Relaxed surfaces of Co8Sn (I4/mmm)

Miller indices refer to the conventional cell with roughly a = 7.7 Å, c = 3.6 Å. A slab's termination, or an adsorbate's site, needn't be the most stable one. Unless it was free, the lattice is the bulk crystal's, which may come from another functional.

A (301) slab (40 Co and 5 Sn atoms, net moment 70.8 μB), relaxed in r2SCAN:
45
Lattice="7.672 0 0 3.836 6.6546 0 0 0 22.79" pbc="T T F"
Sn 3.836 0.654 6.735
Co 1.198 0.761 7.299
Co 6.474 0.761 7.299
Co 2.475 2.906 7.331
Co 5.197 2.906 7.331
Co 7.672 2.944 7.343
Co 3.836 5.234 7.344
Co 6.333 5.074 7.353
Co 9.011 5.074 7.353
Co 7.672 1.544 9.235
Co 5.228 5.971 9.23
Co 10.116 5.971 9.23
Co 2.508 1.387 9.31
Co 5.164 1.387 9.31
Co 6.496 3.734 9.316
Co 8.848 3.734 9.316
Co 7.672 5.923 9.34
Sn 3.836 3.696 9.428
Co 1.41 2.26 11.256
Co 6.262 2.26 11.256
Co 7.672 4.523 11.29
Sn 0 0 11.395
Co 2.642 0 11.395
Co 5.03 0 11.395
Co 3.836 2.132 11.5
Co 5.246 4.395 11.534
Co 10.098 4.395 11.534
Sn 7.672 2.958 13.362
Co 3.836 0.732 13.45
Co 2.66 2.921 13.474
Co 5.012 2.921 13.474
Co 6.344 5.267 13.48
Co 9 5.267 13.48
Co 1.392 0.684 13.56
Co 6.28 0.684 13.56
Co 3.836 5.11 13.555
Co 7.672 1.421 15.446
Co 2.497 1.581 15.437
Co 5.175 1.581 15.437
Co 3.836 3.71 15.447
Co 6.311 3.749 15.459
Co 9.033 3.749 15.459
Co 5.034 5.893 15.491
Co 10.31 5.893 15.491
Sn 7.672 6.001 16.055

A (110) slab (16 Co and 2 Sn atoms, net moment 28.8 μB), relaxed in r2SCAN with the first 6 atoms held:
18
Lattice="3.6251 0 0 1.8126 5.4249 0 0 0 23.2593" pbc="T T F"
Sn 0 0 10.694
Co 1.813 1.939 10.694
Co 3.625 3.486 10.694
Co 1.813 0 12.634
Co 3.625 1.87 12.565
Co 1.813 3.554 12.565
Co 0 0 7.222
Co 1.813 1.807 7.186
Co 3.625 3.618 7.186
Co 1.813 0 8.775
Co 3.625 1.862 8.822
Co 1.813 3.563 8.822
Co 0 0 14.225
Co 1.813 1.814 14.238
Co 3.625 3.611 14.238
Co 3.625 1.878 15.915
Co 1.813 3.546 15.915
Sn 1.813 0 16.408

A (211) slab (40 Co and 5 Sn atoms, net moment 72.2 μB), relaxed in r2SCAN:
45
Lattice="5.7197 0 0 -1.7232 7.4852 0 0 0 25.966" pbc="T T F"
Co 1.693 1.751 7.43
Co 1.172 4.14 7.384
Sn 3.734 7.417 7.441
Co 0.51 6.55 7.514
Co -0.532 2.561 8.015
Co 4.559 4.91 8.124
Co 3.368 0.735 8.805
Co 2.812 3.326 8.812
Co 2.276 5.731 8.896
Co 0.605 4.174 9.644
Co 1.242 1.533 9.686
Co -0.017 6.586 9.762
Co 3.998 4.968 10.419
Sn 4.573 2.358 10.523
Co 3.446 7.268 10.505
Co 2.136 3.116 11.274
Co 1.644 5.696 11.261
Co 2.788 0.612 11.363
Co -0.533 6.506 12.14
Co 0.625 1.425 12.225
Co 0.118 3.98 12.189
Co 2.858 7.334 12.85
Sn 3.422 4.738 12.983
Co 3.986 2.142 13.116
Co 2.223 0.566 13.741
Co 1.657 2.97 13.826
Co 1.007 5.497 13.777
Co 0.059 1.379 14.603
Co -0.52 3.78 14.705
Co -1.012 6.36 14.692
Sn 2.272 7.118 15.443
Co 3.399 2.208 15.461
Co 2.846 4.508 15.547
Co 1.141 2.89 16.204
Co 1.606 0.458 16.28
Co 0.52 5.302 16.322
Co 4.568 3.745 17.07
Co 5.199 1.256 17.161
Co 4.032 6.15 17.154
Co 2.285 4.566 17.842
Co 1.656 6.915 17.951
Co 1.155 0.24 18.536
Sn 3.11 2.059 18.525
Co 0.615 2.926 18.452
Co -0.048 5.336 18.582

A (100) slab (24 Co and 3 Sn atoms, net moment 43 μB), relaxed in r2SCAN with the first 9 atoms held:
27
Lattice="3.6251 0 0 0 7.672 0 0 0 24.5972" pbc="T T F"
Co 1.813 3.836 10.976
Co 1.813 1.371 11.156
Co 1.813 6.301 11.156
Co 0 2.465 12.25
Co 0 5.207 12.25
Co 0 0 12.431
Co 1.813 1.191 13.621
Sn 1.813 3.836 13.621
Co 1.813 6.481 13.621
Co 0 0 7.236
Co 0 2.568 7.497
Co 0 5.104 7.497
Co 1.813 1.361 8.347
Co 1.813 6.311 8.347
Co 1.813 3.836 8.539
Sn 0 0 9.79
Co 0 2.653 9.808
Co 0 5.019 9.808
Co 0 0 14.836
Co 0 2.423 14.962
Co 0 5.249 14.962
Co 1.813 1.295 16.066
Co 1.813 6.377 16.066
Co 1.813 3.836 16.262
Co 0 2.626 17.228
Co 0 5.046 17.228
Sn 0 0 17.71
